Tetragonal ZrNbAs from first principles

This crystal was modelled from ZrNbSb (I4/mmm; itself a constructed crystal) by replacing Sb by As.

r2SCAN: meta-GGA DFT (our DFT code), gave the structure
HSE06: hybrid DFT (our DFT code), relaxed for itself
PBEsol: plane-wave DFT (our DFT code), relaxed for itself
PET-OMat-S: machine-learned potential, relaxed for itself

Computing times, on virtual CPUs of a shared AMD EPYC server
Method | k-points | One run
r2SCAN (our DFT code) | 9×9×9 | 53 s on 1 CPU
PBEsol (our DFT code) | 9×9×9 | 48 s on 1 CPU
r2SCAN+SOC (our DFT code) | 9×9×9 | 2.1 min on 2 CPUs
TM (VASP) | 9×9×9 | not given
HSE06 (our DFT code) | 7×7×7 | 86 s on 4 CPUs
PET-OMat-S | n/a | under 1 s on 1 CPU
One run is the wall time to compute the 6-atom cell from scratch, at fixed geometry with those k-points, plus any analysis of its bands, orbitals and charges, which differs between methods.

HSE06 tends to make a metal's bands too wide and its moments too large, so a GGA is often nearer to measurement. The density of states is a broadened average over interpolated bands, and can be 20% or more from the value at the Fermi level itself. A review of the runs doubts the density of states from HSE06 (our DFT code), as the k-mesh, or the interpolation on it, may be too coarse.

data_ZrNbAs
_symmetry_space_group_name_H-M 'I4/mmm'
_symmetry_Int_Tables_number 139
_cell_length_a 3.906
_cell_length_b 3.906
_cell_length_c 14.512
_cell_angle_alpha 90
_cell_angle_beta 90
_cell_angle_gamma 90
loop_
_atom_site_label
_atom_site_fract_x
_atom_site_fract_y
_atom_site_fract_z
Zr1 0 0 0.1728
Nb1 0 0.5 0
As1 0 0 0.3633

Property | Method and value
Formation energy (eV/atom) | r2SCAN gives −0.964, HSE06 gives −1.027, PBEsol gives −0.907, PET-OMat-S gives −0.829
Volume per atom (Å³) | r2SCAN gives 18.45, HSE06 gives 18.20, PBEsol gives 17.95, PET-OMat-S gives 18.63
Bulk modulus (GPa) | HSE06 gives 166, PBEsol gives 163, PET-OMat-S gives 150
Density of states at E_F (states/eV per atom) | r2SCAN gives 0.51, HSE06 gives 0.47, PBEsol gives 0.54
Shear modulus (GPa) | HSE06 gives 61, PBEsol gives 60, PET-OMat-S gives 48
Highest phonon at Γ (cm⁻¹) | r2SCAN gives 280, HSE06 gives 289, PBEsol gives 283, PET-OMat-S gives 271

It has no band gap in r2SCAN, and the states at the Fermi level are mainly Zr d and Nb d. It has none in HSE06 either.

At 0 K, r2SCAN finds no imaginary vibration at the zone centre.